Relaxed point defects in Bi2P3N7 (P-421m)

Each is one defect in a periodic cell, named by the atoms that it adds and removes. Nearby atoms may have rearranged, and its site needn't be the most stable one. Unless it was free, the lattice is the bulk crystal's, which may come from another functional.

One N vacancy (Bi16N55P24, charge -3), loosely relaxed in r2SCAN:
95
Lattice="-7.473 -7.473 0 7.473 -7.473 0 0 -7.473 10.4725" pbc="T T T"
P -3.729 -11.222 0.014
P 0.011 -7.477 0.011
P -4.772 -8.532 0.119
P 2.681 -8.524 0.144
P -2.682 -6.437 0.116
P 4.787 -6.42 0.145
N -3.012 -4.933 0.748
N -1.214 -14.292 0.807
N 3.083 -9.995 0.804
N -6.277 -8.2 0.751
N -3.717 -7.494 0.781
N 3.745 -7.483 0.827
N -4.397 -9.989 0.891
N 1.247 -8.073 0.893
N -1.221 -6.802 0.885
N 4.341 -4.986 0.897
N 1.068 -4.808 1.433
N -1.086 -2.654 1.395
N -0.992 -10.227 1.462
Bi 1.768 -12.986 2.149
Bi -6.29 -9.952 2.454
Bi -1.261 -4.926 2.451
Bi -1.154 -12.392 2.557
Bi 1.168 -10.045 2.559
Bi 2.542 -6.289 2.743
Bi 4.91 -8.661 2.839
Bi -2.752 -8.461 2.84
N -4.818 -8.623 3.822
N -2.584 -6.393 3.823
N -2.661 -13.978 3.861
N 2.753 -8.56 3.865
N -4.94 -11.87 4.342
N 0.665 -6.267 4.346
N -0.637 -16.174 4.379
N 4.964 -10.567 4.383
N -2.534 -10.51 4.403
N -0.701 -8.667 4.411
N 0.013 -3.744 4.395
N 0.61 -13.699 4.517
N 2.5 -11.842 4.529
N -0.001 -11.18 4.473
P 6.441 -10.175 5.102
P -1.081 -10.123 5.112
P 1.065 -4.799 5.067
P 1.056 -12.266 5.171
P 0.01 -14.946 5.307
P -3.724 -11.216 5.259
P 3.737 -11.221 5.312
P 0.009 -7.482 5.265
P 2.68 -16.02 5.389
P -2.664 -13.932 5.437
P 4.815 -13.889 5.39
P 2.718 -8.549 5.441
N 3.749 -14.956 6.012
N -3.73 -14.955 6.12
N -3.071 -12.457 6.144
N 1.238 -15.641 6.172
N -1.244 -14.368 6.238
N 4.446 -12.446 6.173
N -4.383 -10.009 6.191
N 3.157 -9.971 6.241
N 1.247 -8.133 6.153
N -1.198 -6.821 6.197
N -6.401 -12.285 6.649
N -1.016 -17.668 6.681
N -1.068 -10.15 6.707
N 1.013 -12.234 6.768
Bi 1.238 -17.522 7.722
Bi -1.182 -12.419 7.738
Bi 6.299 -12.442 7.722
Bi 1.203 -10.035 7.742
Bi -4.902 -13.795 7.913
Bi -2.517 -8.697 7.935
Bi -2.518 -16.171 8.021
Bi 2.564 -13.783 8.021
N -4.737 -16.036 9.004
N 2.663 -15.972 9.027
N -2.66 -13.949 9.002
N 4.76 -13.877 9.027
N -6.847 -13.767 9.399
N -4.912 -11.832 9.391
N -2.496 -10.53 9.493
N -0.677 -8.71 9.491
N -2.475 -18.059 9.612
N -0.63 -16.202 9.615
N 0.639 -13.716 9.556
N 2.511 -11.847 9.558
N 0.055 -18.718 9.668
N 0.006 -11.205 9.66
P 1.136 -19.813 10.215
P 1.059 -12.264 10.318
P -1.063 -10.144 10.291
P -1.002 -17.678 10.363
P -3.724 -11.194 10.369
P -0.013 -7.485 10.372

One N vacancy (Bi16N55P24, charge +1), relaxed in r2SCAN:
95
Lattice="-7.473 -7.473 0 7.473 -7.473 0 0 -7.473 10.4725" pbc="T T T"
P -3.728 -11.21 0.024
P 0.003 -7.478 0.023
P -4.786 -8.527 0.156
P 2.69 -8.542 0.161
P -2.681 -6.425 0.156
P 4.804 -6.428 0.159
N -3.738 -7.471 0.835
N 3.766 -7.503 0.823
N -1.194 -14.272 0.893
N -3.083 -12.445 0.941
N -4.372 -9.983 0.927
N 3.069 -10.015 0.898
N -6.252 -8.133 0.879
N 1.236 -8.117 0.945
N -1.225 -6.831 0.924
N -3.071 -4.959 0.879
N -1.036 -10.175 1.446
N -1.065 -2.675 1.435
N 1.045 -4.786 1.452
Bi -6.288 -10.007 2.469
Bi -1.208 -4.931 2.473
Bi -1.279 -12.447 2.568
Bi 1.218 -9.93 2.569
Bi -2.496 -8.73 2.671
Bi 4.953 -8.705 2.734
Bi 2.51 -6.255 2.712
Bi 2.613 -13.828 2.864
N -2.659 -13.846 3.773
N 2.629 -8.554 3.773
N -4.802 -8.478 3.795
N -2.734 -6.414 3.793
N -0.665 -16.161 4.347
N -4.965 -11.855 4.305
N -2.504 -10.577 4.294
N 4.954 -10.539 4.347
N -0.626 -8.705 4.288
N 0.648 -6.242 4.303
N 0.656 -13.719 4.351
N 2.514 -11.87 4.351
N 0.008 -11.204 4.432
N -0.003 -3.726 4.41
P 1.054 -12.261 5.103
P -1.052 -10.155 5.076
P 6.419 -10.151 5.095
P 1.051 -4.785 5.065
P -0.006 -14.941 5.246
P -3.746 -11.203 5.209
P 3.734 -11.203 5.245
P -0.004 -7.463 5.207
P 2.671 -15.977 5.393
P -2.682 -13.874 5.375
P 4.77 -13.883 5.392
P 2.664 -8.528 5.374
N -3.73 -14.952 5.975
N 1.214 -15.592 6.142
N 3.712 -14.921 6.065
N -1.23 -14.265 6.129
N -3.094 -12.422 6.118
N 4.391 -12.423 6.137
N -4.393 -9.973 6.094
N 3.06 -9.979 6.128
N 1.213 -8.113 6.117
N -1.234 -6.821 6.094
N -1.05 -17.634 6.682
N -6.407 -12.282 6.651
N 1.051 -12.265 6.691
N -1.079 -10.133 6.658
Bi 1.194 -17.504 7.71
Bi -1.203 -12.405 7.708
Bi 6.286 -12.403 7.711
Bi 1.19 -10.012 7.703
Bi -2.553 -16.137 8.027
Bi 2.54 -13.761 8.024
Bi -4.944 -13.742 7.99
Bi -2.548 -8.668 8.007
N -4.778 -16.024 9.042
N 2.663 -16.009 9.049
N -2.664 -13.912 9.042
N 4.79 -13.881 9.047
N -6.816 -13.737 9.517
N -4.946 -11.867 9.523
N 0.009 -18.688 9.647
N -2.506 -18.032 9.593
N -0.642 -16.174 9.592
N 0.659 -13.726 9.603
N 2.522 -11.866 9.605
N -2.513 -10.543 9.567
N -0.665 -8.695 9.566
N 0.006 -11.205 9.665
P -1.038 -17.64 10.329
P 1.055 -12.259 10.332
P -1.055 -10.152 10.314
P 1.063 -19.747 10.353
P -3.736 -11.221 10.45
P 0.013 -7.472 10.446

One N vacancy (Bi16N55P24, charge -1), loosely relaxed in r2SCAN:
95
Lattice="-7.473 -7.473 0 7.473 -7.473 0 0 -7.473 10.4725" pbc="T T T"
P 0.019 -7.477 0.005
P 3.741 -3.753 0.004
P -4.778 -8.523 0.136
P -2.686 -6.433 0.136
P 2.676 -8.544 0.164
P 4.805 -6.414 0.162
N -1.171 -14.242 0.839
N 3.037 -10.039 0.843
N -6.248 -8.096 0.834
N -3.728 -7.483 0.823
N 3.783 -7.52 0.823
N -3.11 -4.964 0.835
N -3.117 -12.452 0.894
N -4.393 -9.988 0.895
N 1.243 -8.09 0.898
N -1.22 -6.811 0.892
N 1.05 -4.789 1.421
N -1.045 -2.698 1.416
N -1.07 -10.146 1.472
Bi -6.296 -10.015 2.435
Bi -1.199 -4.918 2.438
Bi -1.045 -12.368 2.53
Bi 1.148 -10.169 2.527
Bi 2.558 -6.306 2.736
Bi 2.518 -13.73 2.832
Bi -2.549 -8.669 2.754
Bi 4.905 -8.646 2.839
N -2.684 -13.947 3.822
N -4.841 -8.464 3.801
N 2.735 -8.527 3.821
N -2.749 -6.369 3.801
N -4.961 -11.853 4.299
N 0.645 -6.247 4.297
N -0.651 -16.163 4.378
N 0.645 -13.703 4.392
N 2.497 -11.854 4.397
N 4.956 -10.551 4.378
N -2.544 -10.491 4.373
N -0.72 -8.664 4.376
N -0.001 -3.728 4.389
N -0.031 -11.172 4.483
P 1.052 -4.787 5.047
P 1.032 -12.239 5.135
P 6.429 -10.162 5.108
P -1.099 -10.109 5.128
P -3.759 -11.201 5.223
P -0.007 -7.45 5.223
P -0.008 -14.938 5.28
P 3.732 -11.199 5.28
P 2.657 -15.972 5.398
P -2.689 -13.904 5.401
P 4.765 -13.866 5.398
P 2.696 -8.519 5.401
N -3.717 -14.964 6.095
N 3.741 -14.949 6.056
N -3.103 -12.429 6.117
N -4.442 -9.983 6.113
N 1.221 -8.102 6.117
N -1.224 -6.766 6.115
N 1.221 -15.564 6.174
N -1.23 -14.271 6.164
N 4.365 -12.429 6.17
N 3.069 -9.977 6.166
N -6.401 -12.29 6.631
N -1.03 -17.656 6.686
N 1.033 -12.246 6.717
N -1.082 -10.132 6.713
Bi -1.207 -12.403 7.732
Bi 6.309 -12.441 7.745
Bi 1.192 -10.009 7.728
Bi 1.236 -17.525 7.75
Bi -4.927 -13.764 7.902
Bi -2.525 -16.163 8.028
Bi 2.55 -13.769 8.02
Bi -2.546 -8.672 8.009
N -4.756 -16.027 9.024
N 2.673 -15.999 9.042
N -2.66 -13.932 9.025
N 4.782 -13.893 9.039
N -6.867 -13.773 9.363
N -4.912 -11.817 9.37
N -2.498 -10.544 9.547
N -0.665 -8.713 9.546
N -2.486 -18.045 9.599
N -0.63 -16.196 9.6
N 0.643 -13.716 9.558
N 2.508 -11.846 9.556
N 0.003 -11.208 9.632
N 0.045 -18.723 9.729
P 1.159 -19.845 10.282
P -1.018 -17.663 10.349
P 1.053 -12.259 10.304
P -1.05 -10.16 10.306
P -3.745 -11.216 10.391
P 0.005 -7.465 10.386

One N vacancy (Bi16N55P24, charge -2, atomic moments summing to 0.8 μB), loosely relaxed in r2SCAN:
95
Lattice="-7.473 -7.473 0 7.473 -7.473 0 0 -7.473 10.4725" pbc="T T T"
P -3.734 -11.221 0.023
P 0.012 -7.473 0.022
P -4.774 -8.531 0.119
P -2.68 -6.437 0.118
P 2.681 -8.535 0.154
P 4.798 -6.419 0.151
N -1.184 -14.252 0.814
N 3.047 -10.025 0.818
N -6.266 -8.142 0.775
N -3.699 -7.512 0.775
N 3.778 -7.515 0.825
N -3.067 -4.946 0.777
N -3.135 -12.462 0.921
N -4.416 -9.99 0.892
N 1.251 -8.07 0.922
N -1.219 -6.786 0.888
N 1.067 -4.807 1.443
N -1.09 -2.652 1.405
N -1.017 -10.201 1.483
Bi 1.852 -13.068 2.214
Bi -6.288 -9.955 2.471
Bi -1.26 -4.932 2.471
Bi -1.197 -12.35 2.584
Bi 1.127 -10.012 2.584
Bi 2.529 -6.279 2.73
Bi 4.918 -8.665 2.823
Bi -2.756 -8.46 2.834
N -2.653 -13.939 3.843
N -4.818 -8.619 3.821
N 2.724 -8.561 3.846
N -2.592 -6.395 3.82
N -4.944 -11.869 4.338
N 0.661 -6.265 4.337
N -0.637 -16.172 4.372
N 4.965 -10.564 4.374
N -2.528 -10.532 4.389
N -0.676 -8.679 4.393
N 0.01 -3.741 4.397
N 0.628 -13.708 4.469
N 2.503 -11.836 4.476
N -0.009 -11.191 4.469
P 6.437 -10.169 5.102
P -1.081 -10.126 5.114
P 1.063 -4.798 5.064
P 1.062 -12.27 5.153
P 0.017 -14.947 5.292
P -3.73 -11.219 5.26
P 3.74 -11.223 5.294
P 0.012 -7.479 5.262
P 2.682 -16.018 5.389
P -2.657 -13.923 5.425
P 4.812 -13.892 5.388
P 2.714 -8.552 5.427
N 3.757 -14.965 6.018
N -3.707 -14.974 6.088
N 1.241 -15.631 6.169
N -1.228 -14.342 6.214
N -3.083 -12.46 6.151
N 4.433 -12.449 6.163
N -4.382 -10.007 6.189
N 3.138 -9.981 6.219
N 1.253 -8.121 6.155
N -1.199 -6.825 6.19
N -6.402 -12.286 6.647
N -1.025 -17.659 6.681
N 1.032 -12.248 6.745
N -1.07 -10.146 6.707
Bi 1.233 -17.516 7.723
Bi -1.178 -12.424 7.736
Bi 6.299 -12.443 7.72
Bi 1.21 -10.035 7.736
Bi -4.901 -13.79 7.885
Bi -2.519 -8.697 7.939
Bi -2.517 -16.172 8.031
Bi 2.564 -13.784 8.024
N -4.748 -16.039 9.004
N 2.656 -15.982 9.039
N -2.653 -13.937 9.004
N 4.767 -13.872 9.035
N -6.85 -13.772 9.371
N -4.911 -11.832 9.374
N -2.497 -10.535 9.507
N -0.675 -8.711 9.504
N -2.477 -18.056 9.627
N -0.625 -16.203 9.629
N 0.65 -13.721 9.566
N 2.515 -11.857 9.567
N 0.05 -18.724 9.704
N 0.007 -11.207 9.669
P 1.148 -19.831 10.189
P 1.059 -12.265 10.328
P -1.062 -10.146 10.3
P -1.007 -17.673 10.377
P -3.73 -11.202 10.368
P -0.008 -7.48 10.364

One Bi vacancy (Bi15N56P24, charge -3), loosely relaxed in r2SCAN:
95
Lattice="-7.473 -7.473 0 7.473 -7.473 0 0 -7.473 10.4725" pbc="T T T"
P -3.743 -11.207 0.008
P -0.004 -7.468 0.008
P -4.794 -8.511 0.146
P -2.702 -6.419 0.145
P 2.676 -8.517 0.153
P 4.778 -6.415 0.153
N -6.276 -8.181 0.827
N -3.724 -7.489 0.787
N 3.722 -7.461 0.829
N -3.025 -4.935 0.826
N -1.228 -14.3 0.878
N -3.088 -12.432 0.894
N -4.412 -9.985 0.889
N 3.093 -9.983 0.88
N 1.22 -8.12 0.896
N -1.226 -6.793 0.886
N 1.036 -12.252 1.413
N -1.031 -10.185 1.429
N 1.055 -4.799 1.436
N -1.095 -2.646 1.404
Bi -1.075 -12.438 2.463
Bi 1.212 -10.138 2.456
Bi -6.281 -9.937 2.468
Bi -1.28 -4.939 2.469
Bi 4.925 -8.672 2.781
Bi -2.772 -8.45 2.814
Bi 2.542 -6.287 2.8
N -2.689 -13.916 3.834
N -4.8 -8.658 3.817
N 2.695 -8.53 3.836
N -2.557 -6.418 3.82
N -0.649 -16.178 4.332
N 0.598 -13.73 4.319
N 2.524 -11.811 4.325
N 4.968 -10.552 4.335
N -4.948 -11.879 4.384
N 0.016 -11.219 4.373
N -2.517 -10.551 4.366
N -0.651 -8.694 4.367
N 0.67 -6.262 4.385
N 0.011 -3.741 4.425
P 1.104 -12.314 4.994
P -1.044 -10.165 5.048
P 6.428 -10.163 5.083
P 1.055 -4.791 5.106
P 0.013 -14.927 5.211
P 3.719 -11.222 5.214
P -3.715 -11.207 5.263
P -0.003 -7.496 5.265
P 2.681 -16.015 5.374
P -2.682 -13.907 5.415
P 4.805 -13.894 5.378
P 2.694 -8.528 5.417
N 3.737 -14.949 6.022
N 1.225 -15.605 6.127
N -3.762 -14.922 6.096
N 4.402 -12.435 6.126
N -1.236 -14.346 6.162
N -3.059 -12.44 6.159
N -4.374 -9.994 6.189
N 3.138 -9.975 6.166
N 1.23 -8.144 6.167
N -1.216 -6.838 6.191
N 1.079 -12.296 6.613
N -1.053 -17.632 6.668
N -6.429 -12.262 6.693
N -1.027 -10.191 6.651
Bi 1.192 -17.493 7.709
Bi -1.153 -12.43 7.668
Bi 6.27 -12.406 7.71
Bi 1.214 -10.065 7.669
Bi -2.554 -16.135 8.013
Bi -4.924 -13.772 8.028
Bi 2.539 -13.763 7.983
Bi -2.534 -8.682 7.958
N -4.795 -16.008 9.02
N 2.675 -15.998 9.04
N -2.687 -13.896 9.02
N 4.779 -13.895 9.039
N -2.526 -10.526 9.529
N -0.677 -8.685 9.527
N 0 -18.676 9.604
N -2.52 -18.023 9.582
N -0.658 -16.163 9.582
N -6.827 -13.718 9.564
N 0.652 -13.718 9.566
N -4.963 -11.853 9.563
N 2.507 -11.858 9.564
N -0.005 -11.201 9.656
P 1.045 -19.726 10.321
P -1.047 -17.636 10.329
P 1.047 -12.255 10.328
P -1.069 -10.14 10.295
P -3.73 -11.207 10.449
P -0.003 -7.48 10.449

One P vacancy (Bi16N56P23, charge -5), relaxed in r2SCAN:
95
Lattice="-7.473 -7.473 0 7.473 -7.473 0 0 -7.473 10.4725" pbc="T T T"
P -3.736 -11.207 0.012
P -0.001 -7.472 -0.001
P 2.615 -8.551 0.129
P -2.617 -6.388 0.127
P -4.779 -8.497 0.271
P 4.776 -6.445 0.269
N -3.596 -7.491 0.801
N 3.583 -7.438 0.802
N -3.116 -12.406 0.924
N -4.351 -10.008 0.929
N 3.084 -9.99 0.888
N 1.163 -8.197 0.902
N -1.165 -6.741 0.9
N -3.077 -4.949 0.883
N -1.439 -14.323 1.173
N -6.031 -8.094 1.184
N 1.03 -12.306 1.332
N -1.023 -2.641 1.329
N -1.084 -10.106 1.445
N 1.086 -4.853 1.442
Bi -1.276 -12.489 2.438
Bi -6.194 -9.938 2.437
Bi 2.316 -13.876 2.47
Bi 1.214 -10.089 2.504
Bi 5.166 -8.549 2.462
Bi -1.203 -4.872 2.504
Bi -2.523 -8.577 2.828
Bi 2.52 -6.387 2.83
N -2.737 -13.858 3.791
N -4.741 -8.569 3.794
N 2.529 -8.555 3.848
N -2.53 -6.399 3.846
N -0.629 -16.168 4.221
N 0.629 -13.72 4.219
N -4.96 -11.874 4.349
N 2.509 -11.816 4.319
N 4.963 -10.589 4.319
N -2.514 -10.535 4.351
N -0.643 -8.693 4.426
N 0.639 -6.252 4.422
N 0.028 -11.197 4.456
N -0.024 -3.744 4.457
P 0 -14.944 5.137
P 1.093 -12.279 5.055
P -1.049 -10.178 5.101
P 6.381 -10.137 5.054
P 1.05 -4.768 5.1
P -3.738 -11.208 5.236
P 3.737 -11.207 5.236
P -0.001 -7.472 5.333
P 2.702 -15.995 5.373
P -2.708 -13.895 5.37
P 4.806 -13.852 5.417
P 2.664 -8.563 5.418
N 1.218 -15.583 6.049
N -3.73 -14.969 6.016
N 3.723 -14.917 6.015
N -1.222 -14.3 6.045
N -3.068 -12.432 6.12
N -4.407 -9.985 6.124
N 4.35 -12.435 6.15
N 3.124 -9.981 6.157
N 1.222 -8.099 6.251
N -1.225 -6.841 6.251
N -1.077 -17.477 6.625
N 1.08 -12.418 6.624
N -6.381 -12.22 6.679
N -1.091 -10.214 6.679
Bi 1.098 -17.477 7.641
Bi -1.094 -12.436 7.643
Bi -2.61 -16.165 7.962
Bi -5.009 -13.676 8.037
Bi 2.609 -13.748 7.97
Bi 6.399 -12.643 8.009
Bi 1.073 -9.791 8.003
Bi -2.46 -8.756 8.032
N 2.626 -16.035 9.029
N -2.627 -13.865 9.026
N -4.834 -15.979 9.142
N 4.83 -13.925 9.139
N -6.848 -13.505 9.297
N -0.618 -8.913 9.289
N -4.934 -11.821 9.545
N -2.536 -10.587 9.545
N -2.521 -18.02 9.587
N -0.73 -16.109 9.573
N 0.726 -13.781 9.566
N 2.522 -11.861 9.585
N 0.028 -18.535 9.671
N -0.024 -11.355 9.669
P 1.029 -19.722 10.203
P -1.023 -10.167 10.199
P -1.081 -17.561 10.344
P 1.083 -12.33 10.342
P -3.735 -11.206 10.459

One interstitial N atom (Bi16N57P24, charge +1), loosely relaxed in r2SCAN:
97
Lattice="-7.473 -7.473 0 7.473 -7.473 0 0 -7.473 10.4725" pbc="T T T"
P -3.729 -11.212 0.002
P -4.783 -8.521 0.118
P 2.669 -8.524 0.128
P -2.695 -6.415 0.147
P 4.791 -6.41 0.119
N -1.225 -14.284 0.839
N -6.266 -8.171 0.814
N -3.764 -7.451 0.812
N 3.749 -7.487 0.787
N -3.072 -12.44 0.898
N -4.373 -9.975 0.897
N 3.13 -9.985 0.872
N 1.225 -8.131 0.887
N -1.228 -6.82 0.903
N -3.081 -4.955 0.872
N -1.115 -2.757 1.315
N 1.074 -12.291 1.429
N -1.066 -10.158 1.45
N 1.052 -4.786 1.413
Bi -6.338 -10.02 2.329
Bi -1.187 -12.5 2.466
Bi 1.148 -10.033 2.473
Bi 4.85 -8.893 2.482
Bi -1.16 -5.016 2.454
Bi -2.564 -8.723 2.727
Bi 2.547 -13.781 2.79
Bi 2.617 -6.313 2.801
N -0.458 -15.923 3.264
N -2.636 -13.903 3.814
N -4.867 -8.55 3.825
N 2.657 -8.513 3.78
N -2.694 -6.408 3.772
N -4.932 -11.856 4.338
N 2.542 -11.798 4.319
N -2.507 -10.528 4.337
N 5.006 -10.497 4.348
N -0.651 -8.668 4.3
N 0.638 -6.201 4.293
N 0.026 -11.165 4.416
N 0.038 -3.655 4.416
N -0.515 -16.067 4.504
N 0.725 -13.662 4.463
P 1.101 -12.175 5.11
P -1.044 -10.12 5.069
P 1.08 -4.759 5.065
P -3.726 -11.188 5.238
P 3.751 -11.165 5.233
P 6.414 -10.227 5.179
P 0.005 -7.44 5.199
P 2.692 -15.989 5.406
P -2.675 -13.866 5.391
P 4.793 -13.862 5.361
P 2.692 -8.495 5.367
P 0.113 -14.769 5.467
N -3.735 -14.909 6.048
N 3.742 -14.913 6.032
N -3.062 -12.402 6.143
N 4.413 -12.398 6.108
N 3.102 -9.945 6.125
N 1.231 -8.075 6.103
N -1.221 -6.793 6.102
N -1.226 -14.265 6.219
N -4.383 -9.969 6.151
N 1.276 -15.548 6.278
N -6.41 -12.275 6.65
N -1.051 -17.65 6.736
N 1.095 -12.182 6.695
N -1.053 -10.108 6.655
Bi 6.286 -12.422 7.727
Bi 1.191 -10.009 7.681
Bi 1.24 -17.512 7.783
Bi -1.254 -12.375 7.76
Bi -2.539 -8.657 7.93
Bi -2.57 -16.129 8.035
Bi -4.965 -13.758 7.952
Bi 2.551 -13.744 8
N -4.751 -16.006 9.009
N 2.665 -16.008 9.021
N -2.669 -13.888 9.032
N 4.773 -13.874 9.008
N -6.82 -13.723 9.539
N -4.975 -11.843 9.544
N -2.52 -10.602 9.468
N -0.694 -8.69 9.514
N -2.511 -18.018 9.585
N -0.659 -16.165 9.581
N 0.65 -13.717 9.569
N 2.527 -11.859 9.572
N 0.035 -11.19 9.596
N 0.001 -18.679 9.669
P -1.072 -10.175 10.212
P 1.054 -19.746 10.319
P -1.056 -17.624 10.331
P 1.064 -12.257 10.295
P -3.73 -11.227 10.423
P -0.011 -7.483 10.417
P 0.004 -14.945 10.47

One interstitial N atom (Bi16N57P24, charge +3), loosely relaxed in r2SCAN:
97
Lattice="-7.473 -7.473 0 7.473 -7.473 0 0 -7.473 10.4725" pbc="T T T"
P -4.779 -8.509 0.147
P 2.635 -8.51 0.053
P 4.808 -6.447 0.124
P -2.702 -6.388 0.169
N 2.922 -10.03 0.716
N -1.193 -14.23 0.828
N 3.81 -7.594 0.762
N -3.756 -7.439 0.841
N -3.099 -12.469 0.898
N -4.359 -9.978 0.891
N -6.252 -8.128 0.859
N 1.241 -8.01 0.901
N -1.235 -6.784 0.924
N -3.119 -4.925 0.899
N 1.031 -12.289 1.404
N -1.061 -10.203 1.432
N 1.094 -4.84 1.419
N -1.016 -2.683 1.403
Bi -1.109 -12.351 2.304
Bi -6.219 -10.021 2.409
Bi 4.552 -9.325 2.382
Bi 1.114 -9.932 2.539
Bi -1.136 -5.038 2.516
Bi 2.471 -6.293 2.618
Bi -2.57 -8.663 2.748
Bi 2.557 -13.731 2.784
N -1.661 -15.326 3.651
N -4.791 -8.54 3.776
N 2.654 -8.514 3.785
N -2.679 -6.397 3.783
N -2.258 -14.226 3.953
N 0.626 -6.176 4.237
N -4.879 -11.896 4.285
N -2.472 -10.499 4.297
N -0.59 -8.658 4.272
N 2.546 -11.808 4.351
N 0.049 -11.148 4.393
N 5.009 -10.606 4.39
N 0.117 -3.592 4.41
N -0.73 -15.938 4.451
N 0.717 -13.67 4.48
P 1.121 -4.748 5.043
P 1.091 -12.176 5.119
P 6.419 -10.225 5.131
P -1.021 -10.105 5.055
P -3.669 -11.207 5.172
P 0.033 -7.425 5.187
P 3.746 -11.199 5.29
P 2.732 -16.034 5.366
P 0.125 -14.818 5.446
P 4.799 -13.883 5.377
P 2.711 -8.496 5.36
P -2.512 -13.901 5.619
N 3.755 -14.952 6.024
N -3.66 -14.923 5.988
N -2.918 -12.405 6.03
N 1.27 -15.686 6.141
N -4.339 -10.018 6.103
N 3.109 -9.938 6.147
N 1.274 -8.024 6.105
N -1.2 -6.796 6.094
N 4.381 -12.444 6.174
N -1.107 -14.29 6.392
N -6.37 -12.286 6.62
N -1.026 -10.072 6.639
N -1.027 -17.614 6.69
N 1.076 -12.161 6.705
Bi 1.237 -17.558 7.682
Bi 6.269 -12.465 7.736
Bi 1.192 -9.974 7.67
Bi -1.136 -12.364 7.867
Bi -2.516 -8.7 7.918
Bi -4.986 -13.788 7.983
Bi 2.6 -13.734 7.971
Bi -2.557 -16.145 8.082
N -4.751 -15.999 9.039
N 2.612 -15.946 8.957
N 4.783 -13.88 9.003
N -2.661 -13.875 9.055
N -6.822 -13.735 9.509
N 0.595 -13.689 9.525
N -4.97 -11.926 9.502
N -2.506 -10.57 9.537
N -0.68 -8.69 9.543
N 0.01 -18.682 9.631
N -2.498 -18.048 9.574
N -0.672 -16.16 9.623
N 2.533 -11.882 9.568
N 0.051 -11.167 9.666
P 1.047 -19.751 10.281
P -1.039 -17.639 10.305
P 1.077 -12.267 10.292
P -1.044 -10.142 10.289
P -3.763 -11.246 10.381
P 0.002 -7.482 10.431
P -0.023 -14.903 10.468
P 3.744 -11.222 10.468

One interstitial N atom (Bi16N57P24, charge -1), loosely relaxed in r2SCAN:
97
Lattice="-7.473 -7.473 0 7.473 -7.473 0 0 -7.473 10.4725" pbc="T T T"
P -3.672 -11.23 0.01
P 0.044 -7.474 0.022
P -4.711 -8.557 0.122
P 4.804 -6.431 0.066
P 2.721 -8.541 0.155
P -2.644 -6.429 0.164
N 6.348 -6.875 0.63
N -6.197 -8.176 0.766
N -3.7 -7.484 0.826
N 3.819 -7.503 0.801
N -2.998 -12.471 0.871
N -4.321 -10.005 0.913
N 3.086 -10.01 0.867
N 1.278 -8.105 0.926
N -1.188 -6.823 0.927
N -3.043 -4.958 0.884
N 1.082 -12.328 1.403
N -1.013 -10.062 1.436
N -1.031 -2.614 1.368
N 1.066 -4.779 1.455
N -0.977 -14.532 2.036
Bi -6.286 -10.04 2.422
Bi 1.174 -10.083 2.453
Bi -1.243 -4.946 2.53
Bi -1.315 -12.502 2.702
Bi 5.079 -8.621 2.692
Bi 2.435 -13.787 2.766
Bi -2.532 -8.694 2.76
Bi 2.515 -6.387 2.827
N -4.835 -8.555 3.814
N 2.556 -8.51 3.836
N -2.686 -6.407 3.808
N -2.777 -13.835 3.907
N 0.63 -6.231 4.348
N -0.72 -16.163 4.418
N 0.608 -13.7 4.39
N -4.945 -11.866 4.364
N 2.513 -11.913 4.357
N 4.982 -10.66 4.382
N -2.513 -10.544 4.424
N -0.681 -8.678 4.384
N 0.041 -3.687 4.414
N 0.061 -11.14 4.49
P 1.058 -12.252 5.131
P 6.399 -10.179 5.109
P -1.045 -10.139 5.13
P 1.063 -4.766 5.086
P -0.034 -14.941 5.278
P -3.75 -11.207 5.288
P 3.73 -11.231 5.252
P -0.01 -7.459 5.266
P 2.652 -16.007 5.393
P 4.77 -13.891 5.397
P 2.645 -8.535 5.402
P -2.729 -13.885 5.475
N 3.728 -14.966 6.043
N -3.737 -14.992 6.092
N 3.051 -10.001 6.118
N -1.238 -6.79 6.147
N 1.203 -15.585 6.163
N -1.244 -14.259 6.182
N 4.336 -12.461 6.192
N -3.13 -12.427 6.234
N -4.419 -9.98 6.17
N 1.205 -8.086 6.196
N -1.054 -17.675 6.694
N -6.414 -12.271 6.673
N 1.064 -12.281 6.716
N -1.05 -10.157 6.715
Bi 1.179 -17.467 7.75
Bi 6.282 -12.389 7.697
Bi 1.194 -10.011 7.728
Bi -1.169 -12.423 7.758
Bi -4.912 -13.7 7.942
Bi -2.562 -8.704 7.938
Bi -2.537 -16.133 8.018
Bi 2.553 -13.747 7.987
N -4.7 -16.039 9.011
N 2.681 -16.01 9.042
N 4.786 -13.906 8.964
N -2.629 -13.911 9.054
N -6.736 -13.724 9.448
N -0.549 -8.753 9.389
N -4.917 -11.869 9.541
N -2.483 -10.548 9.546
N -2.465 -18.019 9.584
N -0.585 -16.162 9.564
N 0.686 -13.72 9.598
N 2.561 -11.877 9.6
N 0.043 -11.229 9.649
N 0.037 -18.682 9.668
P 1.091 -19.749 10.302
P -1.006 -17.61 10.338
P 1.093 -12.268 10.345
P -1.013 -10.156 10.259
P 0.133 -7.537 10.261
P -3.708 -11.211 10.455
